Relaxed surfaces of SiNi7Cu4 (Pmmm)

Miller indices refer to the conventional cell with roughly a = 3.5 Å, b = 5.0 Å, c = 7.4 Å. A slab's termination, or an adsorbate's site, needn't be the most stable one. Unless it was free, the lattice is the bulk crystal's, which may come from another functional.

A (120) slab (16 Cu, 28 Ni and 4 Si atoms, net moment 7.1 μB), relaxed in RPBE:
48
Lattice="7.5974 0 0 0 8.7667 0 0 0 20.3879" pbc="T T F"
Cu 3.799 0.752 7.013
Cu 3.799 5.098 7.03
Ni 1.22 0.759 7.139
Ni 6.377 0.759 7.139
Ni 2.473 2.908 7.108
Ni 5.125 2.908 7.108
Cu 2.497 7.311 7.051
Cu 5.101 7.311 7.051
Si 0 2.88 7.218
Ni 1.212 5.05 7.158
Ni 6.385 5.05 7.158
Ni 0 7.256 7.216
Cu 3.799 3.655 9.119
Ni 2.502 5.837 9.124
Ni 5.095 5.837 9.124
Ni 0 1.448 9.205
Cu 2.538 1.444 9.162
Cu 5.06 1.444 9.162
Ni 1.239 3.654 9.164
Ni 6.358 3.654 9.164
Si 0 5.838 9.179
Ni 1.246 8.018 9.201
Cu 3.799 8.02 9.156
Ni 6.351 8.018 9.201
Ni 1.239 2.169 11.224
Ni 6.358 2.169 11.224
Ni 0 4.376 11.183
Cu 2.538 4.379 11.226
Cu 5.06 4.379 11.226
Ni 1.246 6.572 11.187
Cu 3.799 6.57 11.231
Ni 6.351 6.572 11.187
Si 0 8.752 11.209
Cu 3.799 2.168 11.269
Ni 2.502 8.753 11.264
Ni 5.095 8.753 11.264
Ni 1.212 0.773 13.23
Ni 6.385 0.773 13.23
Si 0 2.944 13.17
Ni 1.22 5.064 13.249
Ni 6.377 5.064 13.249
Ni 0 7.334 13.172
Ni 2.473 2.915 13.28
Ni 5.125 2.915 13.28
Cu 2.497 7.279 13.337
Cu 5.101 7.279 13.337
Cu 3.799 0.725 13.358
Cu 3.799 5.072 13.375

A (120) slab with H added as an adsorbate (16 Cu, 1 H, 28 Ni and 4 Si atoms, net moment 6.7 μB), relaxed in RPBE with the first 24 atoms held:
49
Lattice="7.5974 0 0 0 8.7667 0 0 0 20.3879" pbc="T T F"
Cu 3.799 0.752 5.763
Cu 3.799 5.098 5.78
Cu 2.497 7.311 5.801
Cu 5.101 7.311 5.801
Ni 1.22 0.759 5.889
Ni 6.377 0.759 5.889
Ni 2.473 2.908 5.858
Ni 5.125 2.908 5.858
Ni 1.212 5.05 5.908
Ni 6.385 5.05 5.908
Si 0 2.88 5.968
Ni 0 7.256 5.966
Cu 2.538 1.444 7.912
Cu 5.06 1.444 7.912
Ni 1.239 3.654 7.914
Cu 3.799 3.655 7.869
Ni 6.358 3.654 7.914
Si 0 5.838 7.929
Ni 2.502 5.837 7.874
Ni 5.095 5.837 7.874
Cu 3.799 8.02 7.906
Ni 0 1.448 7.955
Ni 1.246 8.018 7.951
Ni 6.351 8.018 7.951
Ni 0 4.374 9.927
Ni 1.242 6.571 9.937
Ni 6.356 6.571 9.937
Ni 1.24 2.163 9.981
Cu 3.799 2.166 10.014
Ni 6.357 2.163 9.981
Cu 2.538 4.38 9.969
Cu 5.059 4.38 9.969
Cu 3.799 6.574 9.983
Si 0 8.753 9.978
Ni 2.495 8.756 10.019
Ni 5.103 8.756 10.019
Si 0 2.945 11.91
Ni 1.208 0.782 12.036
Ni 6.389 0.782 12.036
Ni 2.482 2.918 12.021
Ni 5.115 2.918 12.021
Ni 1.216 5.062 11.986
Ni 6.381 5.062 11.986
Ni 0 7.346 11.955
Cu 3.799 0.732 12.099
Cu 3.799 5.072 12.12
Cu 2.506 7.274 12.086
Cu 5.092 7.274 12.086
H 0 8.717 12.964

A (120) slab with H added as an adsorbate (16 Cu, 1 H, 28 Ni and 4 Si atoms, net moment 6.7 μB), relaxed in RPBE with the first 24 atoms held:
49
Lattice="7.5974 0 0 0 8.7667 0 0 0 20.3879" pbc="T T F"
Cu 3.799 0.752 5.763
Cu 3.799 5.098 5.78
Cu 2.497 7.311 5.801
Cu 5.101 7.311 5.801
Ni 1.22 0.759 5.889
Ni 6.377 0.759 5.889
Ni 2.473 2.908 5.858
Ni 5.125 2.908 5.858
Ni 1.212 5.05 5.908
Ni 6.385 5.05 5.908
Si 0 2.88 5.968
Ni 0 7.256 5.966
Cu 2.538 1.444 7.912
Cu 5.06 1.444 7.912
Ni 1.239 3.654 7.914
Cu 3.799 3.655 7.869
Ni 6.358 3.654 7.914
Si 0 5.838 7.929
Ni 2.502 5.837 7.874
Ni 5.095 5.837 7.874
Cu 3.799 8.02 7.906
Ni 0 1.448 7.955
Ni 1.246 8.018 7.951
Ni 6.351 8.018 7.951
Ni 0 4.384 9.933
Ni 1.243 6.579 9.938
Ni 6.354 6.579 9.938
Ni 1.24 2.175 9.971
Cu 3.799 2.168 10.012
Ni 6.357 2.175 9.971
Cu 2.532 4.385 9.982
Cu 5.066 4.385 9.982
Cu 3.799 6.57 9.981
Si 0 8.759 9.958
Ni 2.501 8.753 10.014
Ni 5.096 8.753 10.014
Si 0 2.938 11.916
Ni 1.212 0.775 11.975
Ni 6.386 0.775 11.975
Ni 2.483 2.908 12.022
Ni 5.114 2.908 12.022
Ni 1.234 5.044 12.04
Ni 6.363 5.044 12.04
Ni 0 7.348 11.96
Cu 3.799 0.726 12.108
Cu 3.799 5.068 12.118
Cu 2.507 7.283 12.084
Cu 5.09 7.283 12.084
H 0 5.887 12.839

A (120) slab with H added as an adsorbate (16 Cu, 1 H, 28 Ni and 4 Si atoms, net moment 6.7 μB), relaxed in RPBE with the first 24 atoms held:
49
Lattice="7.5974 0 0 0 8.7667 0 0 0 20.3879" pbc="T T F"
Cu 3.799 0.752 5.763
Cu 3.799 5.098 5.78
Cu 2.497 7.311 5.801
Cu 5.101 7.311 5.801
Ni 1.22 0.759 5.889
Ni 6.377 0.759 5.889
Ni 2.473 2.908 5.858
Ni 5.125 2.908 5.858
Ni 1.212 5.05 5.908
Ni 6.385 5.05 5.908
Si 0 2.88 5.968
Ni 0 7.256 5.966
Cu 2.538 1.444 7.912
Cu 5.06 1.444 7.912
Ni 1.239 3.654 7.914
Cu 3.799 3.655 7.869
Ni 6.358 3.654 7.914
Si 0 5.838 7.929
Ni 2.502 5.837 7.874
Ni 5.095 5.837 7.874
Cu 3.799 8.02 7.906
Ni 0 1.448 7.955
Ni 1.246 8.018 7.951
Ni 6.351 8.018 7.951
Ni 0 4.379 9.927
Ni 1.249 6.575 9.935
Ni 6.349 6.575 9.935
Ni 1.241 2.179 9.986
Cu 3.799 2.169 10.013
Ni 6.356 2.179 9.986
Cu 2.536 4.378 9.972
Cu 5.061 4.378 9.972
Cu 3.799 6.565 9.994
Si 0 8.762 9.959
Ni 2.5 8.758 10.011
Ni 5.097 8.758 10.011
Si 0 2.95 11.922
Ni 0 7.338 11.918
Ni 1.212 0.771 11.977
Ni 6.386 0.771 11.977
Ni 1.212 5.078 11.985
Ni 6.385 5.078 11.985
Cu 3.799 0.711 12.102
Ni 2.489 2.912 12.058
Ni 5.108 2.912 12.058
Cu 2.496 7.28 12.087
Cu 5.102 7.28 12.087
Cu 3.799 5.083 12.153
H 3.799 3.468 12.982

A (120) slab with OH added as an adsorbate (16 Cu, 1 H, 28 Ni, 1 O and 4 Si atoms, net moment 7.2 μB), relaxed in RPBE with the first 24 atoms held:
50
Lattice="7.5974 0 0 0 8.7667 0 0 0 20.3879" pbc="T T F"
Cu 3.799 0.752 5.763
Cu 3.799 5.098 5.78
Cu 2.497 7.311 5.801
Cu 5.101 7.311 5.801
Ni 1.22 0.759 5.889
Ni 6.377 0.759 5.889
Ni 2.473 2.908 5.858
Ni 5.125 2.908 5.858
Ni 1.212 5.05 5.908
Ni 6.385 5.05 5.908
Si 0 2.88 5.968
Ni 0 7.256 5.966
Cu 2.538 1.444 7.912
Cu 5.06 1.444 7.912
Ni 1.239 3.654 7.914
Cu 3.799 3.655 7.869
Ni 6.358 3.654 7.914
Si 0 5.838 7.929
Ni 2.502 5.837 7.874
Ni 5.095 5.837 7.874
Cu 3.799 8.02 7.906
Ni 0 1.448 7.955
Ni 1.246 8.018 7.951
Ni 6.351 8.018 7.951
Ni 0 4.375 9.919
Ni 1.232 6.577 9.947
Ni 6.365 6.577 9.947
Ni 1.24 2.145 9.999
Ni 6.358 2.145 9.999
Cu 3.799 2.165 10.012
Cu 2.536 4.377 9.966
Cu 5.061 4.377 9.966
Cu 3.799 6.569 9.959
Si 0 8.749 9.976
Ni 2.489 8.756 10.025
Ni 5.108 8.756 10.025
Si 0 2.984 11.886
Ni 2.491 2.925 12.026
Ni 5.106 2.925 12.026
Ni 1.222 5.054 11.989
Ni 6.375 5.053 11.989
Ni 0 7.298 11.991
Cu 3.798 0.73 12.099
Ni 1.222 0.799 12.071
Ni 6.375 0.799 12.071
Cu 3.799 5.06 12.12
Cu 2.533 7.249 12.057
Cu 5.064 7.249 12.056
O 0 8.672 13.418
H 0.002 8.608 14.386

A (120) slab with OH added as an adsorbate (16 Cu, 1 H, 28 Ni, 1 O and 4 Si atoms, net moment 7 μB), relaxed in RPBE with the first 24 atoms held:
50
Lattice="7.5974 0 0 0 8.7667 0 0 0 20.3879" pbc="T T F"
Cu 3.799 0.752 5.763
Cu 3.799 5.098 5.78
Cu 2.497 7.311 5.801
Cu 5.101 7.311 5.801
Ni 1.22 0.759 5.889
Ni 6.377 0.759 5.889
Ni 2.473 2.908 5.858
Ni 5.125 2.908 5.858
Ni 1.212 5.05 5.908
Ni 6.385 5.05 5.908
Si 0 2.88 5.968
Ni 0 7.256 5.966
Cu 2.538 1.444 7.912
Cu 5.06 1.444 7.912
Ni 1.239 3.654 7.914
Cu 3.799 3.655 7.869
Ni 6.358 3.654 7.914
Si 0 5.838 7.929
Ni 2.502 5.837 7.874
Ni 5.095 5.837 7.874
Cu 3.799 8.02 7.906
Ni 0 1.448 7.955
Ni 1.246 8.018 7.951
Ni 6.351 8.018 7.951
Ni 0 4.38 9.917
Ni 1.25 6.575 9.929
Ni 6.347 6.575 9.929
Si 0 8.757 9.939
Ni 1.244 2.179 9.994
Ni 6.353 2.179 9.994
Cu 2.538 4.368 9.992
Cu 5.06 4.368 9.992
Cu 3.799 6.558 9.997
Ni 2.506 8.76 9.992
Ni 5.091 8.76 9.992
Cu 3.799 2.185 10.054
Si 0 2.954 11.907
Ni 0 7.329 11.916
Ni 1.202 0.726 11.954
Ni 6.395 0.726 11.954
Ni 1.197 5.11 11.97
Ni 6.4 5.11 11.97
Cu 3.799 0.688 12.069
Ni 2.36 2.884 12.118
Ni 5.237 2.884 12.118
Cu 2.49 7.295 12.085
Cu 5.108 7.295 12.085
Cu 3.799 5.153 12.153
O 3.799 3.476 13.37
H 3.799 3.495 14.34
